Relaxed point defects in ZrGaCu (F-43m)

Each is one defect in a periodic cell, named by the atoms that it adds and removes. Nearby atoms may have rearranged, and its site needn't be the most stable one. Unless it was free, the lattice is the bulk crystal's, which may come from another functional.

One Cu vacancy (Cu15Ga16Zr16), relaxed in r2SCAN:
47
Lattice="-5.956 5.956 -5.956 5.956 5.956 -5.956 5.956 -5.956 -5.956" pbc="T T T"
Cu 4.486 4.486 -16.382
Ga 2.978 2.978 -14.853
Ga 5.915 5.915 -14.849
Cu 4.448 1.492 -13.382
Cu 1.492 4.448 -13.382
Ga 5.919 2.978 -11.911
Zr 8.912 2.984 -11.918
Ga 2.978 5.919 -11.911
Zr 5.95 5.95 -11.89
Zr 2.984 8.912 -11.918
Zr 0.141 0.141 -11.771
Zr 2.837 2.837 -11.771
Cu 4.448 -1.47 -10.419
Cu 7.445 1.489 -10.423
Cu -1.47 4.448 -10.419
Cu 4.448 4.448 -10.426
Cu 1.489 7.445 -10.423
Zr 2.837 0.141 -9.075
Zr 0.141 2.837 -9.075
Ga 2.978 -2.941 -8.934
Ga 5.919 0 -8.934
Zr 8.912 -0.006 -8.928
Ga -2.941 2.978 -8.934
Ga 3.019 3.019 -8.893
Zr 5.978 2.984 -8.928
Ga 0 5.919 -8.934
Zr 2.984 5.978 -8.928
Zr -0.006 8.912 -8.928
Cu 1.492 -1.47 -7.464
Cu -1.47 1.492 -7.464
Cu 4.448 1.485 -7.464
Cu 1.485 4.448 -7.464
Cu 4.486 -4.47 -7.426
Cu -4.47 4.486 -7.426
Ga 5.915 -2.937 -5.997
Ga 2.978 0 -5.993
Zr 5.95 0.022 -5.962
Ga 0 2.978 -5.993
Ga 5.956 3.015 -5.955
Ga -2.937 5.915 -5.997
Zr 0.022 5.95 -5.962
Ga 3.015 5.956 -5.955
Zr 2.984 2.984 -5.934
Cu 1.489 1.489 -4.467
Zr 2.984 -0.006 -3
Zr -0.006 2.984 -3
Ga 0 0 -2.941
